Relaxed structures from a DFT study of an O vacancy near the interface of SiO2 on Si(110)

They can include metastable forms and reference structures, such as a clean host or a free molecule. Learned potentials proposed many of the starting structures, and made any amorphous part.

A periodic cell (H6O72Si152, charge +2), relaxed in HSE06:
230
Lattice="10.8886 0 0 0 11.5491 0 -0.1241 0.8352 31.0585" pbc="T T T"
Si 1.565 4.103 0.544
Si 1.543 0.331 0.635
Si 7.964 2.178 0.632
Si 2.889 6.06 0.705
Si 7.988 6.088 0.667
Si 1.462 7.915 0.709
Si 2.755 9.879 0.738
Si 6.66 0.23 0.841
Si 2.951 2.209 0.777
Si 8.098 9.946 0.828
Si 6.7 4.142 0.866
Si 6.725 8.047 0.881
Si 9.527 2.205 2.444
Si 0.051 4.118 2.432
Si 0.035 0.305 2.5
Si 9.545 6.042 2.469
Si 0.012 7.963 2.575
Si 9.568 9.916 2.638
Si 4.093 6.05 2.72
Si 4.02 9.893 2.719
Si 5.373 0.258 2.77
Si 4.085 2.215 2.799
Si 5.423 4.129 2.797
Si 5.405 8.002 2.788
Si 1.309 0.284 4.514
Si 8.198 2.198 4.457
Si 1.303 4.128 4.475
Si 8.203 6.043 4.469
Si 1.314 7.966 4.549
Si 6.836 0.272 4.586
Si 2.65 2.207 4.617
Si 6.853 4.123 4.612
Si 2.666 6.045 4.572
Si 6.845 7.971 4.612
Si 2.649 9.9 4.594
Si 8.195 9.901 4.566
Si 9.506 2.194 6.426
Si 10.855 4.122 6.423
Si 9.505 6.047 6.437
Si 5.429 0.274 6.48
Si 10.859 0.272 6.457
Si 4.064 2.2 6.495
Si 5.436 4.119 6.495
Si 4.065 6.038 6.475
Si 5.428 7.966 6.497
Si 10.86 7.965 6.481
Si 4.063 9.896 6.48
Si 9.514 9.894 6.5
Si 1.342 0.266 8.379
Si 6.772 0.267 8.404
Si 2.697 2.193 8.404
Si 8.13 2.191 8.355
Si 1.336 4.116 8.353
Si 6.774 4.115 8.417
Si 2.702 6.037 8.398
Si 8.126 6.043 8.36
Si 1.346 7.962 8.395
Si 6.767 7.964 8.427
Si 2.702 9.889 8.406
Si 8.126 9.888 8.401
Si 4.043 2.185 10.328
Si 9.492 2.185 10.279
Si 5.404 4.11 10.332
Si 10.846 4.115 10.268
Si 4.048 6.035 10.333
Si 9.49 6.041 10.278
Si -0.03 7.958 10.313
Si 4.047 9.885 10.341
Si 9.498 9.88 10.309
Si -0.039 11.808 10.296
Si 5.403 11.81 10.321
Si 5.404 7.961 10.352
Si 2.652 2.179 12.226
Si 8.123 2.178 12.204
Si 1.307 4.114 12.198
Si 6.769 4.109 12.242
Si 2.675 6.032 12.249
Si 8.125 6.037 12.201
Si 8.137 9.874 12.228
Si 1.304 11.797 12.233
Si 6.774 11.793 12.228
Si 1.316 7.956 12.253
Si 6.765 7.963 12.278
Si 2.671 9.882 12.259
Si 4.042 2.16 14.115
Si 9.494 2.171 14.114
Si -0.056 4.105 14.114
Si 5.378 4.091 14.147
Si 9.47 6.04 14.123
Si 5.387 11.798 14.129
Si 4.049 6.043 14.169
Si -0.044 7.948 14.184
Si 5.378 7.97 14.204
Si 4.009 9.882 14.203
Si 9.469 9.859 14.165
Si -0.057 11.789 14.161
Si 1.434 4.082 15.936
Si 8.154 2.169 16.035
Si 8.014 6.037 15.976
Si 8.025 9.862 16.035
Si 6.746 11.819 16.038
Si 2.74 2.14 16.053
Si 6.747 4.068 16.051
Si 2.694 6.034 16.094
Si 1.284 7.938 16.145
Si 1.299 11.825 16.092
Si 6.633 7.95 16.203
Si 2.641 9.874 16.152
Si 0.079 4.165 17.775
Si 9.441 5.931 17.782
Si 9.571 2.303 17.926
Si 9.387 9.939 17.907
Si 4.088 2.139 17.994
Si 5.433 4.058 18.006
Si 10.648 7.943 17.971
Si 5.426 11.76 17.974
Si 10.798 11.807 18.006
Si 3.973 5.892 18.077
Si 3.962 9.937 18.125
Si 5.216 7.885 18.196
O 8.577 5.504 19.148
H 3.201 2.148 19.198
O 8.637 2.762 19.233
O 0.839 4.31 19.258
O 8.509 10.059 19.316
O 6.388 11.692 19.329
O 6.35 4.074 19.406
O 0.79 11.598 19.404
O 3.107 5.657 19.491
O 3.09 10.276 19.515
O 6.067 7.707 19.632
Si 7.932 4.136 19.704
Si 1.736 5.237 20.207
Si 0.239 7.917 20.247
Si 7.427 10.836 20.195
Si 1.719 10.622 20.279
O 0.988 6.551 20.76
O 1.029 9.252 20.754
H 9.816 7.95 20.918
Si 6.097 8.248 21.136
O 6.705 9.745 21.15
O 8.138 11.907 21.211
O 8.152 4.198 21.318
O 2 4.305 21.552
O 1.941 11.46 21.685
O 4.614 8.343 21.798
O 6.924 7.266 22.168
O 3.213 2.08 22.505
Si 7.933 0.819 22.709
Si 8.793 4.743 22.655
Si 2.244 3.361 22.767
O 9.185 6.288 22.755
Si 2.201 0.862 22.898
O 6.795 2.033 22.851
O 10.076 3.9 23.134
O 0.982 2.175 23.228
O 9.332 1.367 23.312
Si 8.089 7.364 23.3
Si 4.454 8.465 23.396
O 8.43 8.935 23.479
O 7.274 11.282 23.645
Si 6.456 3.295 23.689
O 7.546 4.408 23.744
O 3.191 9.377 23.784
Si 10.306 2.496 23.879
O 4.16 6.98 23.997
O 5.812 9.126 24.01
O 2.638 4.107 24.119
Si 7.268 9.793 24.241
O 2.431 11.759 24.32
O 5.139 3.432 24.483
O 0.712 9.947 24.698
O 7.866 6.887 24.845
Si 2.291 10.2 24.843
H 0.272 9.114 24.873
Si 3.748 3.877 25.29
O 10.165 2.646 25.465
Si 3.632 6.804 25.521
O 2.035 7.052 25.632
O 7.583 9.954 25.805
O 10.328 7.226 25.915
O 3.996 5.287 25.992
O 9.141 4.946 26.105
Si 8.851 6.545 26.102
O 3.338 2.673 26.237
H 6.699 0.741 26.294
O 2.859 10.025 26.336
O 4.419 7.906 26.37
Si 9.525 3.509 26.737
Si 0.841 7.078 26.736
Si 6.781 10.93 26.841
O 5.298 10.355 26.997
Si 4.096 9.313 27.12
O 8.188 2.851 27.367
O 8.166 7.08 27.444
O 1.434 1.312 27.559
O 0.933 5.753 27.608
Si 2.717 2.274 27.705
O 1.035 8.313 27.724
O 10.573 3.591 27.946
O 7.524 10.933 28.257
O 2.267 3.662 28.393
O 9.922 12.056 28.36
O 9.721 9.466 28.511
O 3.83 1.499 28.563
Si 0.884 4.478 28.582
O 7.413 4.974 28.642
O 3.89 8.895 28.654
O 5.979 2.85 28.819
Si 7.495 3.382 28.768
Si 7.436 6.568 28.802
Si 0.602 12.139 28.76
O 5.923 7.143 28.856
Si 0.385 9.207 28.894
O 1.16 10.628 28.909
Si 8.98 10.848 28.918
Si 4.856 2.074 29.686
Si 4.792 7.988 29.668
O 8.339 2.954 30.081
O 0.658 4.869 30.116
O 8.31 6.973 30.103
O 0.764 1.358 30.166
O 0.497 8.542 30.346
O 5.575 0.916 30.537
O 3.786 7.001 30.451
O 8.887 10.919 30.513
O 4.011 3.034 30.664
O 5.565 8.993 30.651
H 3.57 10.707 30.652
H 5.634 5.035 30.776

A periodic cell (H6O72Si152, charge +1, net moment 1 μB), relaxed in HSE06:
230
Lattice="10.8886 0 0 0 11.5491 0 -0.1241 0.8352 31.0585" pbc="T T T"
Si 1.556 4.096 0.538
Si 1.539 0.326 0.634
Si 7.959 2.173 0.636
Si 2.886 6.052 0.702
Si 7.982 6.089 0.668
Si 1.461 7.91 0.703
Si 2.752 9.875 0.738
Si 6.654 0.226 0.841
Si 2.947 2.205 0.778
Si 8.093 9.942 0.819
Si 6.697 4.139 0.869
Si 6.716 8.045 0.88
Si 9.523 2.202 2.447
Si 0.048 4.115 2.432
Si 0.032 0.302 2.501
Si 9.541 6.04 2.469
Si 0.011 7.96 2.571
Si 9.563 9.912 2.632
Si 4.088 6.045 2.719
Si 4.016 9.89 2.72
Si 5.37 0.255 2.772
Si 4.08 2.212 2.801
Si 5.42 4.125 2.799
Si 5.4 7.999 2.79
Si 1.305 0.281 4.515
Si 8.197 2.195 4.459
Si 1.3 4.125 4.475
Si 8.201 6.04 4.468
Si 1.311 7.963 4.547
Si 6.833 0.269 4.586
Si 2.647 2.205 4.619
Si 6.85 4.12 4.613
Si 2.664 6.042 4.572
Si 6.843 7.968 4.612
Si 2.646 9.898 4.595
Si 8.194 9.898 4.564
Si 9.505 2.191 6.427
Si 10.855 4.12 6.424
Si 9.503 6.044 6.436
Si 5.428 0.271 6.481
Si 10.858 0.27 6.458
Si 4.062 2.197 6.496
Si 5.435 4.117 6.496
Si 4.063 6.036 6.475
Si 5.428 7.964 6.498
Si 10.86 7.963 6.48
Si 4.062 9.893 6.481
Si 9.512 9.891 6.498
Si 1.342 0.264 8.38
Si 6.771 0.265 8.405
Si 2.698 2.19 8.406
Si 8.131 2.189 8.355
Si 1.336 4.114 8.353
Si 6.773 4.113 8.418
Si 2.703 6.035 8.399
Si 8.126 6.041 8.358
Si 1.346 7.96 8.394
Si 6.766 7.962 8.428
Si 2.703 9.887 8.408
Si 8.127 9.886 8.402
Si 4.045 2.184 10.33
Si 9.493 2.183 10.277
Si -0.04 4.114 10.269
Si 5.405 4.109 10.334
Si 4.049 6.034 10.334
Si 9.492 6.04 10.273
Si -0.028 7.957 10.313
Si 4.048 9.883 10.342
Si 9.499 9.878 10.31
Si -0.037 11.806 10.298
Si 5.406 11.808 10.322
Si 5.407 7.96 10.355
Si 2.655 2.178 12.229
Si 8.126 2.178 12.201
Si 1.31 4.114 12.198
Si 6.772 4.109 12.244
Si 8.128 6.037 12.195
Si 8.141 9.874 12.232
Si 1.306 11.795 12.234
Si 6.777 11.792 12.229
Si 2.678 6.032 12.251
Si 1.318 7.956 12.253
Si 6.767 7.963 12.281
Si 2.674 9.881 12.262
Si 4.046 2.16 14.116
Si 9.498 2.171 14.108
Si -0.051 4.105 14.114
Si 9.475 6.041 14.113
Si 5.391 11.797 14.13
Si 5.382 4.091 14.15
Si 4.053 6.044 14.171
Si -0.038 7.95 14.186
Si 5.383 7.971 14.209
Si 4.012 9.882 14.208
Si 9.472 9.859 14.172
Si -0.052 11.789 14.163
Si 1.446 4.083 15.933
Si 8.158 2.168 16.024
Si 8.017 6.039 15.956
Si 8.026 9.862 16.042
Si 6.747 11.819 16.04
Si 2.753 2.14 16.059
Si 6.752 4.069 16.052
Si 2.702 6.036 16.097
Si 1.29 7.941 16.147
Si 1.305 11.827 16.095
Si 6.632 7.951 16.21
Si 2.648 9.877 16.16
Si 0.089 4.167 17.77
Si 9.451 5.934 17.752
Si 9.578 2.307 17.911
Si 9.386 9.941 17.92
Si 4.104 2.144 18
Si 5.451 4.063 18.021
Si 10.65 7.944 17.966
Si 5.438 11.762 17.988
Si 10.797 11.808 18.005
Si 3.978 5.889 18.086
Si 3.963 9.945 18.145
Si 5.213 7.887 18.214
O 8.562 5.516 19.089
H 3.204 2.153 19.193
O 8.629 2.769 19.191
O 0.846 4.307 19.248
O 8.518 10.065 19.325
O 6.416 11.696 19.318
O 6.37 4.085 19.407
O 0.791 11.597 19.395
O 3.106 5.644 19.485
O 3.085 10.293 19.523
O 6.061 7.706 19.64
Si 7.956 4.15 19.703
Si 1.742 5.218 20.22
Si 0.238 7.901 20.246
Si 7.445 10.854 20.222
Si 1.708 10.626 20.293
O 0.997 6.543 20.749
O 1.026 9.241 20.733
H 9.811 7.932 20.904
Si 6.091 8.254 21.149
O 6.694 9.752 21.135
O 8.153 11.908 21.228
O 8.278 4.228 21.273
O 2.003 4.289 21.551
O 1.889 11.449 21.702
O 4.602 8.355 21.795
O 6.912 7.279 22.176
O 3.191 2.043 22.486
Si 7.874 0.913 22.707
Si 8.76 4.749 22.695
O 6.785 2.096 22.756
Si 2.275 3.355 22.779
O 9.18 6.307 22.766
Si 2.15 0.866 22.913
O 0.974 2.189 23.241
O 10.081 3.941 23.173
O 9.32 1.388 23.302
Si 6.192 3.518 23.264
Si 8.08 7.368 23.312
Si 4.447 8.475 23.399
O 8.409 8.948 23.472
O 7.252 11.319 23.624
O 7.506 4.41 23.68
O 3.174 9.38 23.774
Si 10.277 2.519 23.88
O 4.157 6.991 23.997
O 5.797 9.152 24.005
O 2.713 4.091 24.111
Si 7.256 9.837 24.215
O 2.373 11.747 24.33
O 5.241 3.355 24.582
O 0.697 9.899 24.723
Si 2.272 10.185 24.843
O 7.863 6.912 24.866
H 0.273 9.052 24.871
Si 3.862 3.835 25.269
O 10.168 2.639 25.478
Si 3.646 6.771 25.52
O 2.044 7.032 25.643
O 7.57 9.984 25.786
O 10.334 7.217 25.927
O 4.017 5.269 25.991
O 9.136 4.947 26.128
Si 8.85 6.541 26.103
O 3.325 2.686 26.249
H 6.658 0.762 26.323
O 2.861 10.013 26.332
O 4.419 7.885 26.378
Si 9.516 3.5 26.729
Si 0.85 7.067 26.738
Si 6.767 10.943 26.831
O 5.3 10.333 27.022
Si 4.096 9.294 27.112
O 8.197 2.841 27.396
O 8.176 7.078 27.458
O 1.438 1.311 27.573
O 0.937 5.76 27.639
Si 2.719 2.285 27.697
O 1.042 8.31 27.725
O 10.567 3.589 27.946
O 7.524 10.924 28.251
O 2.258 3.651 28.432
O 9.923 12.05 28.365
O 9.724 9.459 28.515
O 3.823 1.506 28.577
Si 0.874 4.468 28.585
O 7.423 4.972 28.684
O 3.88 8.88 28.654
Si 7.504 3.378 28.777
Si 7.445 6.567 28.806
Si 0.603 12.137 28.76
O 5.987 2.854 28.853
O 5.93 7.139 28.874
Si 0.389 9.203 28.888
O 1.161 10.626 28.923
Si 8.976 10.842 28.907
Si 4.853 2.074 29.69
Si 4.787 7.982 29.662
O 8.346 2.947 30.099
O 0.638 4.858 30.127
O 8.313 6.983 30.114
O 0.749 1.347 30.177
O 0.498 8.538 30.345
O 5.562 0.909 30.548
O 3.789 6.992 30.457
O 8.878 10.911 30.507
O 4.019 3.032 30.686
O 5.548 8.989 30.66
H 3.571 10.705 30.656
H 5.623 5.032 30.788

A periodic cell (H6O72Si152), relaxed in HSE06:
230
Lattice="10.8886 0 0 0 11.5491 0 -0.1241 0.8352 31.0585" pbc="T T T"
Si 1.52 4.093 0.549
Si 1.509 0.311 0.642
Si 7.928 2.163 0.657
Si 2.866 6.045 0.69
Si 7.958 6.085 0.654
Si 1.439 7.898 0.688
Si 2.73 9.865 0.736
Si 2.906 2.201 0.793
Si 8.056 9.932 0.819
Si 6.621 0.218 0.857
Si 6.677 4.136 0.874
Si 6.682 8.035 0.87
Si 0.031 4.115 2.448
Si 0.016 0.294 2.511
Si 9.509 2.198 2.454
Si 9.523 6.039 2.461
Si -0.003 7.956 2.564
Si 9.544 9.906 2.624
Si 4.074 6.039 2.708
Si 4 9.881 2.718
Si 5.347 0.249 2.787
Si 4.06 2.209 2.808
Si 5.406 4.121 2.804
Si 5.385 7.991 2.791
Si 1.303 0.277 4.518
Si 8.193 2.192 4.463
Si 1.295 4.124 4.483
Si 8.198 6.039 4.467
Si 1.306 7.96 4.54
Si 6.829 0.266 4.588
Si 2.643 2.204 4.631
Si 6.847 4.118 4.613
Si 2.661 6.04 4.565
Si 6.839 7.966 4.607
Si 2.643 9.893 4.598
Si 8.19 9.895 4.563
Si 9.513 2.191 6.424
Si 10.861 4.121 6.433
Si 9.51 6.045 6.432
Si -0.022 0.269 6.462
Si 5.437 0.27 6.487
Si 4.071 2.198 6.498
Si 5.444 4.118 6.499
Si 4.071 6.038 6.461
Si -0.021 7.963 6.479
Si 5.438 7.964 6.498
Si 4.07 9.892 6.48
Si 9.52 9.891 6.493
Si 1.362 0.265 8.378
Si 6.792 0.266 8.405
Si 2.717 2.194 8.41
Si 8.153 2.191 8.353
Si 1.354 4.117 8.357
Si 6.796 4.116 8.414
Si 2.721 6.039 8.385
Si 8.15 6.044 8.361
Si 1.363 7.963 8.391
Si 6.789 7.965 8.423
Si 2.723 9.889 8.411
Si 8.15 9.889 8.403
Si 4.078 2.19 10.326
Si 9.527 2.187 10.267
Si -0.006 4.118 10.282
Si 5.437 4.115 10.331
Si 4.082 6.041 10.306
Si 9.524 6.045 10.275
Si 0.006 7.964 10.319
Si 4.08 9.886 10.341
Si 9.531 9.885 10.31
Si 0 11.81 10.301
Si 5.436 11.812 10.324
Si 5.441 7.966 10.351
Si 2.708 2.187 12.232
Si 8.163 2.184 12.184
Si 1.36 4.121 12.208
Si 6.811 4.116 12.237
Si 2.726 6.043 12.219
Si 8.168 6.044 12.199
Si 8.181 9.884 12.234
Si 1.361 11.802 12.231
Si 6.812 11.799 12.227
Si 1.365 7.966 12.257
Si 6.81 7.973 12.274
Si 2.729 9.887 12.273
Si 4.101 2.169 14.121
Si 9.555 2.18 14.07
Si 0.002 4.113 14.129
Si 9.533 6.049 14.107
Si 4.114 6.056 14.118
Si 5.452 11.807 14.145
Si 5.444 4.101 14.155
Si 0.009 7.964 14.19
Si 5.452 7.978 14.214
Si 4.069 9.888 14.226
Si 9.53 9.877 14.164
Si 0.005 11.802 14.152
Si 8.265 2.187 16.002
Si 1.479 4.093 15.97
Si 6.84 4.08 16.048
Si 8.133 6.035 15.983
Si 2.736 6.053 15.999
Si 6.836 11.84 16.042
Si 2.789 2.15 16.05
Si 8.125 9.885 16.055
Si 1.343 11.834 16.094
Si 1.317 7.951 16.165
Si 6.755 7.972 16.192
Si 2.684 9.886 16.169
Si 9.554 5.904 17.818
Si 9.683 2.31 17.91
Si 0.25 4.166 17.92
Si 4.082 5.985 17.905
Si 4.151 2.171 17.977
Si 5.486 4.096 17.984
Si 10.725 7.926 18.05
Si 9.446 9.928 17.977
Si -0.026 11.79 18.032
Si 5.489 11.793 17.966
Si 5.303 7.949 18.135
Si 4.007 9.987 18.146
O 8.562 2.728 19.046
O 8.563 5.482 19.073
H 3.264 2.175 19.176
O 3.147 5.967 19.25
O 1.118 4.293 19.337
O 6.449 11.7 19.297
O 6.358 4.103 19.4
O 8.552 10.086 19.36
O 0.875 11.566 19.388
O 3.175 10.33 19.543
O 6.035 7.673 19.602
Si 7.957 4.099 19.658
Si 2.061 5.292 20.219
Si 7.434 10.845 20.24
Si 0.402 7.854 20.331
Si 1.798 10.653 20.357
O 1.163 9.223 20.749
O 1.18 6.505 20.829
H 9.985 7.86 21.012
Si 6.047 8.213 21.118
O 6.64 9.713 21.075
O 8.371 4.054 21.19
O 8.063 11.894 21.294
O 2.846 4.503 21.388
O 1.904 11.471 21.737
O 4.568 8.288 21.787
O 6.881 7.226 22.108
O 3.062 2.082 22.378
Si 3.552 3.62 22.546
O 6.508 2.018 22.701
Si 8.586 4.599 22.67
O 9.069 6.152 22.746
Si 7.621 0.85 22.765
Si 1.997 1.002 22.936
Si 5.857 3.394 23.268
O 9.773 3.744 23.333
O 7.105 4.453 23.342
Si 8.018 7.267 23.279
O 0.609 1.739 23.359
Si 4.391 8.382 23.395
O 8.347 8.858 23.444
O 6.939 11.175 23.537
O 8.929 1.29 23.579
O 3.161 9.333 23.776
Si 10.116 2.301 23.972
O 2.982 4.074 24.019
O 4.061 6.904 23.989
O 5.768 8.943 24.046
Si 7.175 9.734 24.182
O 2.548 11.809 24.27
H 0.347 9.161 24.679
O 0.733 10.036 24.67
O 5.336 3.276 24.827
O 7.805 6.822 24.842
Si 2.324 10.287 24.781
Si 3.892 3.815 25.345
Si 3.578 6.715 25.528
O 10.094 2.508 25.587
O 1.974 6.955 25.647
O 7.566 9.965 25.729
O 10.267 7.13 25.93
O 9.033 4.862 26.135
O 3.994 5.255 26.084
Si 8.785 6.457 26.082
H 6.643 0.737 26.289
O 3.234 2.711 26.306
O 2.852 10.052 26.3
O 4.333 7.864 26.361
Si 0.784 7.027 26.733
Si 9.449 3.426 26.755
Si 6.755 10.913 26.778
O 5.3 10.283 26.979
Si 4.056 9.291 27.069
O 8.127 2.791 27.449
O 8.116 7.026 27.434
O 1.382 1.3 27.607
Si 2.649 2.288 27.738
O 0.874 5.76 27.7
O 0.987 8.3 27.69
O 10.477 3.59 27.996
O 7.492 10.886 28.213
O 9.877 12.024 28.378
O 2.171 3.629 28.513
O 9.682 9.427 28.53
O 3.756 1.504 28.621
Si 0.79 4.458 28.623
O 3.855 8.896 28.63
O 7.377 4.953 28.738
Si 7.454 3.358 28.808
Si 7.403 6.549 28.796
Si 0.553 12.112 28.776
O 5.933 2.85 28.896
O 5.894 7.134 28.872
Si 0.355 9.176 28.871
O 1.118 10.603 28.936
Si 8.928 10.812 28.895
Si 4.75 7.991 29.637
Si 4.801 2.064 29.716
O 8.304 2.923 30.128
O 8.277 6.987 30.102
O 0.688 1.311 30.206
O 0.558 4.852 30.173
O 0.485 8.506 30.332
O 3.75 6.999 30.438
O 8.814 10.891 30.497
O 5.515 0.9 30.577
O 3.991 3.033 30.723
O 5.509 8.981 30.659
H 3.548 10.703 30.654
H 5.587 5.025 30.807
